Relaxed point defects in ThSnCl6 (P-6)

Each is one defect in a periodic cell, named by the atoms that it adds and removes. Nearby atoms may have rearranged, and its site needn't be the most stable one. Unless it was free, the lattice is the bulk crystal's, which may come from another functional.

In in place of one Sn atom (Cl36InSn5Th6, charge +1), loosely relaxed in r2SCAN+rVV10:
48
Lattice="7.4161 0 -8.6464 -3.7081 6.4226 -8.6464 3.7081 6.4226 8.6464" pbc="T T T"
Cl 1.146 6.901 -12.965
Cl 4.616 3.898 -12.883
Cl 6.257 5.822 -10.87
Cl 3.037 8.886 -10.854
Cl 1.862 4.632 -10.715
Cl 4.61 4.003 -8.665
Cl 5.442 8.428 -8.69
Th 3.75 10.67 -8.619
Cl 1.006 6.944 -8.39
Sn 3.713 2.134 -6.641
Cl 6.655 2.556 -6.505
Cl 1.876 4.481 -6.502
Cl -1.291 5.68 -6.477
Cl 6.189 5.838 -6.465
In 0.011 8.54 -6.508
Cl 3.155 8.883 -6.479
Cl 5.676 10.989 -6.458
Sn 7.418 8.558 -6.353
Cl 1.041 6.962 -4.629
Cl -1.907 8.476 -4.624
Cl 0.875 10.254 -4.623
Cl 1.699 1.985 -4.327
Cl 4.583 3.957 -4.326
Th -0.006 4.256 -4.329
Th 7.4 4.299 -4.337
Th 3.73 10.707 -4.343
Cl 8.493 6.896 -4.234
Cl 5.434 8.462 -4.231
Sn 3.701 2.146 -2.421
Cl 9.334 4.523 -2.216
Cl 1.922 4.621 -2.218
Cl 2.957 8.931 -2.218
Cl 2.472 12.194 -2.213
Cl -0.613 2.499 -2.069
Cl 6.187 5.714 -2.062
Sn 7.405 8.558 -2.11
Sn -0.015 8.581 -2.031
Th 0.009 4.343 0.008
Cl 1.108 6.925 -0.039
Cl 8.591 6.85 -0.014
Cl 5.35 8.407 -0.017
Cl 0.867 10.344 -0.041
Th 3.656 10.675 0.019
Cl 1.818 2.085 0.269
Cl 4.609 3.808 0.272
Cl 6.307 5.81 2.149
Cl 1.852 4.708 2.17
Cl 2.972 8.863 2.183
